Relaxed structures from a DFT study of HfCp2Me2 adsorbed on Mo(110), with half a layer of O in threefold hollows (2×1)

They can include metastable forms and reference structures, such as a clean host or a free molecule. Learned potentials proposed many of the starting structures, and made any amorphous part.

A slab (C12H16HfMo64O8), relaxed in r2SCAN+rVV10 with the first 32 atoms held:
101
Lattice="10.8912 0 0 -3.6304 10.2683 0 0 0 29" pbc="T T F"
Mo 0.908 1.284 5
Mo 3.63 1.284 5
Mo 6.353 1.284 5
Mo 9.076 1.284 5
Mo 0 3.851 5
Mo 2.723 3.851 5
Mo 5.446 3.851 5
Mo 8.168 3.851 5
Mo -0.908 6.418 5
Mo 1.815 6.418 5
Mo 4.538 6.418 5
Mo 7.261 6.418 5
Mo -1.815 8.985 5
Mo 0.908 8.985 5
Mo 3.63 8.985 5
Mo 6.353 8.985 5
Mo 0 0 7.223
Mo 2.723 0 7.223
Mo 5.446 0 7.223
Mo 8.168 0 7.223
Mo -0.908 2.567 7.223
Mo 1.815 2.567 7.223
Mo 4.538 2.567 7.223
Mo 7.261 2.567 7.223
Mo -1.815 5.134 7.223
Mo 0.908 5.134 7.223
Mo 3.63 5.134 7.223
Mo 6.353 5.134 7.223
Mo -2.723 7.701 7.223
Mo 0 7.701 7.223
Mo 2.723 7.701 7.223
Mo 5.446 7.701 7.223
Mo 3.606 1.293 9.429
Mo 9.062 1.298 9.431
Mo 2.706 3.864 9.426
Mo 8.152 3.87 9.44
Mo 1.8 6.433 9.424
Mo 7.252 6.421 9.447
Mo 0.891 9.009 9.429
Mo 6.329 9.003 9.42
Mo 0.902 1.29 9.488
Mo 6.35 1.29 9.481
Mo 5.432 3.85 9.471
Mo -0.013 3.87 9.489
Mo -0.902 6.43 9.483
Mo 4.54 6.421 9.482
Mo -1.823 8.993 9.478
Mo 3.623 8.994 9.484
Mo 5.331 0.085 11.637
Mo 10.784 0.069 11.641
Mo 4.422 2.657 11.62
Mo 9.869 2.666 11.631
Mo 3.522 5.227 11.623
Mo 2.618 7.782 11.626
Mo 8.054 7.829 11.592
Mo 1.826 2.534 11.702
Mo 7.258 2.524 11.679
Mo 0.927 5.108 11.687
Mo 6.38 5.129 11.711
Mo 8.964 5.153 11.72
Mo 0.014 7.662 11.681
Mo 5.451 7.679 11.689
Mo -0.889 10.241 11.705
Mo 4.559 10.241 11.7
O 1.294 0.906 12.828
O 6.754 0.908 12.826
O 5.836 3.442 12.825
O 0.412 3.481 12.84
O 4.93 6.051 12.837
O -1.4 8.597 12.828
O 4.028 8.617 12.821
O -0.427 6.06 12.852
C 7.889 5.414 13.767
H 6.806 5.379 13.937
H 8.379 6.363 14.004
H 8.425 4.505 14.109
H -0.179 4.811 15.028
H 6.662 2.724 15.097
H 4.925 4.75 15.062
H -0.749 7.421 15.113
H 5.893 7.432 15.444
H 7.47 8.237 15.502
C 6.47 3.397 15.922
C 5.538 4.463 15.906
C -0.58 5.339 15.883
C -0.876 6.723 15.93
C 6.821 7.522 16.021
Hf 7.812 5.522 16.155
H 6.554 7.978 16.981
C -0.927 4.775 17.13
C 7.093 3.381 17.188
C 5.574 5.098 17.166
C -1.391 7.019 17.211
H -0.809 3.739 17.408
H 7.839 2.675 17.516
H 4.98 5.948 17.462
H -1.714 7.989 17.552
C 6.544 4.439 17.961
C -1.435 5.815 17.955
H 6.794 4.675 18.984
H -1.762 5.711 18.979

A slab (C12H16HfMo64O8), relaxed in r2SCAN+rVV10 with the first 32 atoms held:
101
Lattice="10.8912 0 0 -3.6304 10.2683 0 0 0 29" pbc="T T F"
Mo 0.908 1.284 5
Mo 3.63 1.284 5
Mo 6.353 1.284 5
Mo 9.076 1.284 5
Mo 0 3.851 5
Mo 2.723 3.851 5
Mo 5.446 3.851 5
Mo 8.168 3.851 5
Mo -0.908 6.418 5
Mo 1.815 6.418 5
Mo 4.538 6.418 5
Mo 7.261 6.418 5
Mo -1.815 8.985 5
Mo 0.908 8.985 5
Mo 3.63 8.985 5
Mo 6.353 8.985 5
Mo 0 0 7.223
Mo 2.723 0 7.223
Mo 5.446 0 7.223
Mo 8.168 0 7.223
Mo -0.908 2.567 7.223
Mo 1.815 2.567 7.223
Mo 4.538 2.567 7.223
Mo 7.261 2.567 7.223
Mo -1.815 5.134 7.223
Mo 0.908 5.134 7.223
Mo 3.63 5.134 7.223
Mo 6.353 5.134 7.223
Mo -2.723 7.701 7.223
Mo 0 7.701 7.223
Mo 2.723 7.701 7.223
Mo 5.446 7.701 7.223
Mo 3.623 1.285 9.445
Mo 9.061 1.299 9.426
Mo 2.699 3.87 9.415
Mo 8.151 3.874 9.429
Mo 1.799 6.433 9.43
Mo 7.238 6.428 9.43
Mo 0.892 9.005 9.443
Mo 6.337 8.998 9.428
Mo 0.908 1.286 9.48
Mo 6.359 1.295 9.486
Mo -0.009 3.86 9.482
Mo 5.439 3.859 9.475
Mo -0.911 6.425 9.481
Mo 4.533 6.425 9.488
Mo -1.828 8.985 9.475
Mo 3.616 9.006 9.491
Mo 10.783 0.092 11.627
Mo 4.425 2.693 11.581
Mo 9.88 2.65 11.626
Mo 3.523 5.207 11.637
Mo 8.962 5.216 11.635
Mo 2.608 7.796 11.628
Mo 8.056 7.792 11.627
Mo 5.329 0.02 11.732
Mo 1.822 2.547 11.675
Mo 7.275 2.528 11.685
Mo 0.929 5.106 11.698
Mo 6.371 5.107 11.703
Mo -0.003 7.659 11.684
Mo 5.457 7.668 11.702
Mo 4.557 10.243 11.689
Mo -0.88 10.264 11.716
O 1.303 0.924 12.833
O 0.405 3.48 12.822
O 5.857 3.463 12.826
O -0.509 6.037 12.819
O 4.923 6.037 12.829
O -1.423 8.582 12.826
O 4.041 8.612 12.836
O 6.839 0.927 12.863
C 4.26 0.246 13.811
H 3.187 0.385 13.995
H 4.897 1.127 14.008
H 1.028 9.547 14.133
H 4.2 3.448 14.662
H 3.337 9.718 14.821
H 1.829 2.167 14.858
C 3.771 3.022 15.56
C 2.527 2.348 15.665
C 2.969 9.879 15.825
H -1.775 9.575 16.006
Hf 4.316 0.639 16.18
H -0.511 8.363 16.225
H 7.254 1.695 16.251
H 1.941 7.966 16.292
C 6.747 0.8 16.58
C 2.24 8.956 16.603
C -0.861 9.344 16.563
C 4.373 3.032 16.835
C 2.359 1.951 17.009
H 5.329 3.472 17.077
H 1.514 1.414 17.407
H -1.145 9.236 17.615
C 3.505 2.357 17.735
C 6.135 0.591 17.843
C 1.951 9.559 17.851
H 6.097 1.301 18.654
H 1.398 9.106 18.659
H 3.673 2.208 18.791

A slab (C12H16HfMo64O8), relaxed in r2SCAN+rVV10 with the first 32 atoms held:
101
Lattice="10.8912 0 0 -3.6304 10.2683 0 0 0 29" pbc="T T F"
Mo 0.908 1.284 5
Mo 3.63 1.284 5
Mo 6.353 1.284 5
Mo 9.076 1.284 5
Mo 0 3.851 5
Mo 2.723 3.851 5
Mo 5.446 3.851 5
Mo 8.168 3.851 5
Mo -0.908 6.418 5
Mo 1.815 6.418 5
Mo 4.538 6.418 5
Mo 7.261 6.418 5
Mo -1.815 8.985 5
Mo 0.908 8.985 5
Mo 3.63 8.985 5
Mo 6.353 8.985 5
Mo 0 0 7.223
Mo 2.723 0 7.223
Mo 5.446 0 7.223
Mo 8.168 0 7.223
Mo -0.908 2.567 7.223
Mo 1.815 2.567 7.223
Mo 4.538 2.567 7.223
Mo 7.261 2.567 7.223
Mo -1.815 5.134 7.223
Mo 0.908 5.134 7.223
Mo 3.63 5.134 7.223
Mo 6.353 5.134 7.223
Mo -2.723 7.701 7.223
Mo 0 7.701 7.223
Mo 2.723 7.701 7.223
Mo 5.446 7.701 7.223
Mo 3.616 1.303 9.44
Mo 9.059 1.298 9.428
Mo 2.716 3.853 9.443
Mo 8.152 3.866 9.428
Mo 1.791 6.438 9.416
Mo 7.244 6.441 9.431
Mo 0.893 9 9.43
Mo 6.33 8.994 9.429
Mo 0.894 1.283 9.472
Mo 6.339 1.304 9.491
Mo 0.001 3.854 9.479
Mo 5.451 3.861 9.488
Mo -0.917 6.427 9.483
Mo 4.531 6.426 9.476
Mo -1.819 8.992 9.48
Mo 3.625 8.991 9.487
Mo 5.33 0.098 11.63
Mo 10.778 0.09 11.621
Mo 9.876 2.661 11.627
Mo 8.972 5.216 11.629
Mo 3.514 5.262 11.585
Mo 2.615 7.771 11.639
Mo 8.055 7.787 11.638
Mo 7.279 2.542 11.694
Mo 1.84 2.561 11.704
Mo 4.425 2.587 11.732
Mo 0.909 5.109 11.673
Mo 6.367 5.095 11.689
Mo 0.021 7.673 11.698
Mo 5.465 7.674 11.704
Mo -0.911 10.226 11.678
Mo 4.55 10.235 11.7
O 1.302 0.879 12.826
O 6.763 0.91 12.829
O 0.398 3.485 12.838
O -0.501 6.048 12.825
O 4.946 6.032 12.825
O -1.411 8.608 12.825
O 4.015 8.606 12.826
O 5.922 3.495 12.857
C 3.353 2.87 13.806
H 2.254 2.888 13.939
H 3.878 3.803 14.018
H 3.838 1.948 14.147
H 1.835 5.536 14.443
H 2.673 0.081 14.981
H 0.406 1.467 15.182
H 4.337 5.831 15.334
C 2.17 5.366 15.459
C 2.356 0.63 15.857
C 3.49 5.529 15.935
C 1.138 1.351 15.969
H 5.502 1.881 16.151
Hf 2.951 3.064 16.159
H 5.699 3.634 16.208
H 0.303 4.718 16.466
C 1.36 4.925 16.527
C 5.121 2.797 16.614
C 3.044 0.737 17.082
H 4.005 0.305 17.311
C 1.069 1.882 17.274
C 3.497 5.208 17.312
H 0.261 2.475 17.673
H 5.348 2.731 17.684
C 2.184 4.83 17.682
C 2.258 1.528 17.958
H 4.359 5.228 17.96
H 1.861 4.538 18.67
H 2.513 1.794 18.973

A slab (C12H16HfMo64O8), relaxed in r2SCAN+rVV10 with the first 32 atoms held:
101
Lattice="10.8912 0 0 -3.6304 10.2683 0 0 0 29" pbc="T T F"
Mo 0.908 1.284 5
Mo 3.63 1.284 5
Mo 6.353 1.284 5
Mo 9.076 1.284 5
Mo 0 3.851 5
Mo 2.723 3.851 5
Mo 5.446 3.851 5
Mo 8.168 3.851 5
Mo -0.908 6.418 5
Mo 1.815 6.418 5
Mo 4.538 6.418 5
Mo 7.261 6.418 5
Mo -1.815 8.985 5
Mo 0.908 8.985 5
Mo 3.63 8.985 5
Mo 6.353 8.985 5
Mo 0 0 7.223
Mo 2.723 0 7.223
Mo 5.446 0 7.223
Mo 8.168 0 7.223
Mo -0.908 2.567 7.223
Mo 1.815 2.567 7.223
Mo 4.538 2.567 7.223
Mo 7.261 2.567 7.223
Mo -1.815 5.134 7.223
Mo 0.908 5.134 7.223
Mo 3.63 5.134 7.223
Mo 6.353 5.134 7.223
Mo -2.723 7.701 7.223
Mo 0 7.701 7.223
Mo 2.723 7.701 7.223
Mo 5.446 7.701 7.223
Mo 3.61 1.3 9.424
Mo 9.059 1.304 9.426
Mo 2.704 3.864 9.431
Mo 8.147 3.863 9.428
Mo 1.797 6.437 9.441
Mo 7.242 6.429 9.425
Mo 0.895 8.995 9.438
Mo 6.336 8.999 9.425
Mo 0.901 1.292 9.483
Mo 6.347 1.292 9.481
Mo -0.001 3.859 9.484
Mo 5.437 3.858 9.488
Mo -0.91 6.425 9.483
Mo 4.525 6.432 9.489
Mo -1.818 8.991 9.481
Mo 3.627 8.991 9.488
Mo 5.333 0.097 11.607
Mo 10.787 0.081 11.625
Mo 4.431 2.642 11.64
Mo 9.871 2.647 11.632
Mo 3.524 5.207 11.62
Mo 8.955 5.201 11.621
Mo 8.048 7.784 11.625
Mo 1.834 2.538 11.697
Mo 7.277 2.533 11.702
Mo 0.919 5.103 11.696
Mo 6.373 5.096 11.698
Mo 0.01 7.674 11.707
Mo 5.472 7.669 11.686
Mo 2.599 7.753 11.69
Mo -0.892 10.242 11.69
Mo 4.56 10.24 11.684
O 1.307 0.915 12.813
O 6.756 0.898 12.821
O 0.397 3.476 12.815
O 5.837 3.473 12.824
O -0.534 6.035 12.797
O 4.955 6.042 12.821
O -1.431 8.621 12.808
O 4.098 8.639 12.823
H 3.437 6.724 14.249
H 2.144 9.109 14.177
C 2.415 6.907 14.54
C 1.715 8.163 14.471
C 0.458 7.987 15.108
C 1.562 5.984 15.19
H -0.296 8.747 15.237
H 1.792 4.951 15.399
H 5.141 7.855 15.419
H 3.8 10.177 15.382
C 0.373 6.654 15.544
H -0.461 6.217 16.072
C 4.689 8.336 16.274
C 3.977 9.563 16.253
Hf 2.319 7.788 16.849
C 4.713 7.869 17.608
H 0.43 9.819 17.6
C 3.565 9.848 17.575
H 3.116 5.191 17.763
H 6.619 0.435 17.889
H 5.163 6.951 17.952
H -0.172 8.228 18.048
C 0.731 8.847 18.007
H 1.421 5.471 18.142
C 2.406 5.95 18.11
C 4.012 8.799 18.408
H 1.063 9.024 19.035
H 2.688 6.202 19.137
H 3.823 8.707 19.466

A slab (C12H16HfMo64O8), relaxed in r2SCAN+rVV10 with the first 32 atoms held:
101
Lattice="10.8912 0 0 -3.6304 10.2683 0 0 0 29" pbc="T T F"
Mo 0.908 1.284 5
Mo 3.63 1.284 5
Mo 6.353 1.284 5
Mo 9.076 1.284 5
Mo 0 3.851 5
Mo 2.723 3.851 5
Mo 5.446 3.851 5
Mo 8.168 3.851 5
Mo -0.908 6.418 5
Mo 1.815 6.418 5
Mo 4.538 6.418 5
Mo 7.261 6.418 5
Mo -1.815 8.985 5
Mo 0.908 8.985 5
Mo 3.63 8.985 5
Mo 6.353 8.985 5
Mo 0 0 7.223
Mo 2.723 0 7.223
Mo 5.446 0 7.223
Mo 8.168 0 7.223
Mo -0.908 2.567 7.223
Mo 1.815 2.567 7.223
Mo 4.538 2.567 7.223
Mo 7.261 2.567 7.223
Mo -1.815 5.134 7.223
Mo 0.908 5.134 7.223
Mo 3.63 5.134 7.223
Mo 6.353 5.134 7.223
Mo -2.723 7.701 7.223
Mo 0 7.701 7.223
Mo 2.723 7.701 7.223
Mo 5.446 7.701 7.223
Mo 3.611 1.304 9.426
Mo 9.065 1.296 9.425
Mo 2.709 3.869 9.426
Mo 8.152 3.873 9.436
Mo 1.8 6.429 9.403
Mo 0.892 9.002 9.42
Mo 0.906 1.293 9.484
Mo 6.344 1.296 9.476
Mo -0.002 3.854 9.482
Mo 5.441 3.866 9.486
Mo -0.917 6.431 9.48
Mo 4.533 6.413 9.475
Mo 7.233 6.441 9.454
Mo -1.826 8.996 9.501
Mo 3.633 8.988 9.474
Mo 6.342 8.995 9.455
Mo 5.324 0.096 11.622
Mo 4.424 2.64 11.62
Mo 9.882 2.618 11.636
Mo 8.96 5.249 11.63
Mo 3.519 5.269 11.605
Mo 2.63 7.782 11.597
Mo 10.741 0.058 11.671
Mo 1.828 2.518 11.684
Mo 7.286 2.55 11.68
Mo 0.945 5.092 11.677
Mo 6.348 5.122 11.723
Mo 0.027 7.668 11.661
Mo 8.069 7.735 11.707
Mo -0.889 10.23 11.681
Mo 4.517 10.258 11.667
Mo 5.447 7.668 11.77
O 1.352 0.921 12.819
O 6.751 0.937 12.81
O 0.397 3.471 12.809
O 5.848 3.466 12.794
O -0.466 6.027 12.808
O -1.301 8.61 12.829
O 3.996 8.656 12.816
O 4.957 5.933 13.128
C 6.921 8.524 13.534
H 7.003 9.592 13.823
H 2.074 6.891 13.974
H 5.968 8.195 13.969
H 7.71 8.021 14.106
H 2.906 3.373 14.343
H 7.757 5.65 14.318
H 4.468 2.61 14.703
H 6.96 3.145 14.842
C 2.546 6.753 14.939
C 3.752 3.363 15.043
H 3.907 8.504 15.095
C 7.217 5.322 15.198
Hf 4.694 5.411 15.159
C 6.818 4.003 15.478
C 3.507 7.604 15.536
H 1.571 4.893 15.65
C 2.26 5.703 15.83
H 3.344 3.018 15.999
C 6.782 6.154 16.261
H 6.953 7.217 16.351
C 6.146 4.005 16.722
C 3.795 7.086 16.814
C 3.047 5.897 16.99
H 5.705 3.144 17.2
C 6.147 5.322 17.218
H 4.48 7.52 17.524
H 3.07 5.25 17.854
H 5.723 5.641 18.156

A slab (C12H16HfMo64O8), relaxed in r2SCAN+rVV10 with the first 32 atoms held:
101
Lattice="10.8912 0 0 -3.6304 10.2683 0 0 0 29" pbc="T T F"
Mo 0.908 1.284 5
Mo 3.63 1.284 5
Mo 6.353 1.284 5
Mo 9.076 1.284 5
Mo 0 3.851 5
Mo 2.723 3.851 5
Mo 5.446 3.851 5
Mo 8.168 3.851 5
Mo -0.908 6.418 5
Mo 1.815 6.418 5
Mo 4.538 6.418 5
Mo 7.261 6.418 5
Mo -1.815 8.985 5
Mo 0.908 8.985 5
Mo 3.63 8.985 5
Mo 6.353 8.985 5
Mo 0 0 7.223
Mo 2.723 0 7.223
Mo 5.446 0 7.223
Mo 8.168 0 7.223
Mo -0.908 2.567 7.223
Mo 1.815 2.567 7.223
Mo 4.538 2.567 7.223
Mo 7.261 2.567 7.223
Mo -1.815 5.134 7.223
Mo 0.908 5.134 7.223
Mo 3.63 5.134 7.223
Mo 6.353 5.134 7.223
Mo -2.723 7.701 7.223
Mo 0 7.701 7.223
Mo 2.723 7.701 7.223
Mo 5.446 7.701 7.223
Mo 3.614 1.305 9.432
Mo 9.061 1.296 9.433
Mo 2.714 3.866 9.433
Mo 8.153 3.866 9.426
Mo 1.801 6.431 9.403
Mo 7.24 6.445 9.437
Mo 0.891 9.003 9.419
Mo 0.904 1.291 9.486
Mo 6.342 1.299 9.487
Mo 0 3.853 9.477
Mo 5.438 3.859 9.494
Mo -0.915 6.43 9.475
Mo 4.53 6.415 9.47
Mo -1.824 8.998 9.499
Mo 3.633 8.989 9.48
Mo 6.338 8.997 9.456
Mo 5.32 0.091 11.623
Mo 9.858 2.616 11.629
Mo 8.964 5.241 11.619
Mo 3.52 5.26 11.611
Mo 2.635 7.79 11.596
Mo 10.739 0.05 11.682
Mo 1.818 2.513 11.675
Mo 4.403 2.636 11.672
Mo 7.272 2.555 11.699
Mo 0.919 5.084 11.651
Mo 6.377 5.127 11.664
Mo 0.033 7.666 11.665
Mo 8.071 7.741 11.695
Mo -0.892 10.229 11.68
Mo 4.511 10.25 11.685
Mo 5.445 7.667 11.767
O 1.346 0.919 12.824
O 6.747 0.934 12.82
O 0.393 3.458 12.797
O -0.474 6.028 12.802
O -1.304 8.608 12.824
O 3.991 8.631 12.843
O 5.839 3.541 12.874
O 5.052 5.902 13.021
C 6.923 8.484 13.538
H 2.233 5.849 13.723
H 7.001 9.548 13.84
H 5.967 8.145 13.961
H 3.669 2.22 14.061
H 7.707 7.974 14.111
H 8.026 5.677 14.278
H 7.886 3.006 14.482
H 5.278 1.724 14.608
C 2.71 5.625 14.674
C 4.435 2.373 14.85
Hf 5.04 4.579 14.829
H 1.994 3.581 15.136
C 7.525 5.122 15.06
H 3.795 7.531 15.067
C 7.473 3.721 15.18
C 2.554 4.455 15.431
C 3.512 6.544 15.402
H 3.961 2 15.764
C 6.825 5.686 16.154
C 6.746 3.404 16.345
H 6.71 6.74 16.357
C 3.261 4.641 16.644
C 3.804 5.947 16.637
H 6.523 2.412 16.701
C 6.367 4.614 16.962
H 3.345 3.917 17.441
H 4.381 6.398 17.428
H 5.828 4.699 17.89

The free adsorbate (C12H16Hf), relaxed in r2SCAN+rVV10:
29
C12H16Hf
Hf -0.035 0.07 -0.102
C 1.659 1.572 1.016
C 1.641 0.35 1.723
C 2.146 -0.659 0.863
C 2.473 -0.054 -0.371
C 2.163 1.32 -0.278
H 1.319 2.526 1.387
H 1.319 0.213 2.744
H 2.276 -1.7 1.114
H 2.862 -0.557 -1.241
H 2.26 2.044 -1.072
C -0.76 -2.121 0.844
C -1.259 -1.12 1.717
C -2.249 -0.392 1.022
C -2.357 -0.932 -0.277
C -1.446 -2.005 -0.386
H -0.006 -2.854 1.082
H -0.95 -0.957 2.738
H -2.805 0.449 1.406
H -2.998 -0.565 -1.064
H -1.282 -2.608 -1.264
C 0.158 -0.305 -2.303
H 0.752 0.485 -2.774
H -0.829 -0.309 -2.779
H 0.637 -1.256 -2.563
C -1.037 2.07 -0.262
H -1.275 2.538 0.699
H -1.98 1.981 -0.811
H -0.399 2.775 -0.806

A slab (C12H16HfMo64O8), relaxed in rev-vdW-DF2 with the first 32 atoms held:
101
Lattice="10.9054 0 0 -3.6351 10.2817 0 0 0 29.0377" pbc="T T F"
Mo 0.909 1.286 5.007
Mo 3.635 1.286 5.007
Mo 6.361 1.286 5.007
Mo 9.088 1.286 5.007
Mo 0 3.856 5.007
Mo 2.727 3.856 5.007
Mo 5.453 3.856 5.007
Mo 8.179 3.856 5.007
Mo -0.909 6.426 5.007
Mo 1.817 6.426 5.007
Mo 4.544 6.426 5.007
Mo 7.27 6.426 5.007
Mo -1.817 8.997 5.007
Mo 0.909 8.997 5.007
Mo 3.635 8.997 5.007
Mo 6.361 8.997 5.007
Mo 0 0 7.232
Mo 2.727 0 7.232
Mo 5.453 0 7.232
Mo 8.179 0 7.232
Mo -0.909 2.57 7.232
Mo 1.817 2.57 7.232
Mo 4.544 2.57 7.232
Mo 7.27 2.57 7.232
Mo -1.817 5.141 7.232
Mo 0.909 5.141 7.232
Mo 3.635 5.141 7.232
Mo 6.361 5.141 7.232
Mo -2.727 7.711 7.232
Mo 0 7.711 7.232
Mo 2.727 7.711 7.232
Mo 5.453 7.711 7.232
Mo 3.61 1.296 9.439
Mo 9.072 1.301 9.442
Mo 2.708 3.869 9.436
Mo 1.801 6.443 9.435
Mo 0.891 9.022 9.439
Mo 6.337 9.016 9.431
Mo 0.901 1.292 9.5
Mo 6.357 1.292 9.492
Mo -0.015 3.876 9.502
Mo 5.439 3.857 9.484
Mo 8.162 3.876 9.45
Mo -0.904 6.439 9.493
Mo 4.546 6.429 9.495
Mo 7.261 6.43 9.459
Mo -1.826 9.006 9.489
Mo 3.627 9.005 9.496
Mo 4.422 2.663 11.633
Mo 9.88 2.672 11.647
Mo 3.522 5.239 11.638
Mo 2.619 7.8 11.64
Mo 8.065 7.843 11.609
Mo 5.335 0.091 11.652
Mo 10.793 0.079 11.657
Mo 1.821 2.543 11.711
Mo 7.259 2.533 11.687
Mo 0.921 5.12 11.696
Mo 6.38 5.139 11.727
Mo 8.972 5.171 11.735
Mo 0.006 7.679 11.691
Mo 5.452 7.693 11.701
Mo -0.899 10.258 11.714
Mo 4.556 10.26 11.71
O 5.841 3.449 12.845
O 4.038 8.631 12.845
O 1.302 0.91 12.851
O 6.767 0.912 12.851
O 0.417 3.486 12.864
O -0.422 6.072 12.873
O 4.934 6.061 12.863
O -1.399 8.611 12.852
C 7.9 5.386 13.801
H 6.809 5.411 13.972
H 8.388 4.43 14.111
H 8.445 6.308 14.062
H -0.186 4.58 14.956
H 6.572 2.641 15.134
H 4.938 4.774 15.069
H -0.591 7.218 15.285
H 6.092 7.495 15.643
H 7.74 8.171 15.736
C 5.532 4.457 15.925
C -0.551 5.059 15.864
C 6.404 3.333 15.958
C -0.757 6.453 16.042
Hf 7.866 5.381 16.207
C 7.035 7.471 16.218
C -0.922 4.405 17.066
H -0.863 3.335 17.248
C 7.004 3.284 17.24
C 5.586 5.096 17.188
H 6.811 7.878 17.218
C -1.237 6.664 17.36
H 5.031 5.983 17.477
H 7.71 2.533 17.583
H -1.489 7.626 17.799
C 6.507 4.381 18.003
C -1.349 5.398 17.996
H 6.755 4.608 19.037
H -1.667 5.221 19.02

A slab (C12H16HfMo64O8), relaxed in vdW-DF2 with the first 32 atoms held:
101
Lattice="11.1831 0 0 -3.7277 10.5435 0 0 0 29.7772" pbc="T T F"
Mo 0.932 1.318 5.134
Mo 3.727 1.318 5.134
Mo 6.523 1.318 5.134
Mo 9.319 1.318 5.134
Mo 0 3.954 5.134
Mo 2.796 3.954 5.134
Mo 5.592 3.954 5.134
Mo 8.387 3.954 5.134
Mo -0.932 6.59 5.134
Mo 1.864 6.59 5.134
Mo 4.66 6.59 5.134
Mo 7.456 6.59 5.134
Mo -1.864 9.226 5.134
Mo 0.932 9.226 5.134
Mo 3.727 9.226 5.134
Mo 6.523 9.226 5.134
Mo 0 0 7.417
Mo 2.796 0 7.417
Mo 5.592 0 7.417
Mo 8.387 0 7.417
Mo -0.932 2.636 7.417
Mo 1.864 2.636 7.417
Mo 4.66 2.636 7.417
Mo 7.456 2.636 7.417
Mo -1.864 5.272 7.417
Mo 0.932 5.272 7.417
Mo 3.727 5.272 7.417
Mo 6.523 5.272 7.417
Mo -2.796 7.907 7.417
Mo 0 7.907 7.417
Mo 2.796 7.907 7.417
Mo 5.592 7.907 7.417
Mo 0.927 1.326 9.743
Mo 3.704 1.335 9.682
Mo 6.523 1.326 9.736
Mo 9.299 1.331 9.678
Mo -0.01 3.968 9.742
Mo 2.775 3.969 9.68
Mo 5.588 3.962 9.737
Mo 8.369 3.976 9.687
Mo -0.934 6.597 9.743
Mo 1.845 6.606 9.679
Mo 4.659 6.596 9.739
Mo 7.44 6.603 9.69
Mo -1.868 9.235 9.739
Mo 0.912 9.248 9.679
Mo 3.724 9.233 9.74
Mo 6.502 9.243 9.68
Mo 5.458 0.088 11.945
Mo 4.518 2.714 11.941
Mo 10.118 2.718 11.934
Mo 3.587 5.358 11.946
Mo 2.669 7.996 11.94
Mo 8.257 8.003 11.935
Mo 11.051 0.084 11.952
Mo 1.888 2.595 12.016
Mo 7.475 2.591 11.99
Mo 0.966 5.231 12.001
Mo 6.542 5.236 12.009
Mo 9.175 5.339 11.992
Mo 0.035 7.873 12.001
Mo 5.621 7.87 12.013
Mo -0.903 10.508 12.017
Mo 4.691 10.504 12.012
O 1.333 0.925 13.146
O 6.937 0.927 13.137
O 5.991 3.547 13.126
O 0.403 3.561 13.14
O -0.467 6.223 13.137
O 5.064 6.197 13.137
O -1.451 8.832 13.134
O 4.137 8.836 13.136
H 8.699 4.522 14.351
H 7.187 5.369 14.863
H 8.774 6.225 14.947
C 8.26 5.267 15.034
H 6.833 2.425 15.227
H 0.022 5.38 15.378
H -0.117 2.718 15.702
C 6.943 2.602 16.284
C -0.099 4.866 16.317
C -0.189 3.453 16.49
H 5.448 4.214 16.671
H 8.535 1.154 16.872
C 6.198 3.54 17.054
Hf 8.673 4.362 17.135
C 7.844 1.934 17.155
C -0.214 5.473 17.596
H -0.194 6.531 17.799
C -0.337 3.191 17.882
H 8.541 7.091 17.947
H 6.919 6.403 18.117
H -0.413 2.217 18.339
C 7.984 6.209 18.282
C 6.624 3.439 18.406
C 7.653 2.456 18.472
C -0.368 4.439 18.565
H 6.247 4.016 19.234
H 8.168 2.136 19.364
H 8.134 6.129 19.366
H -0.479 4.578 19.629
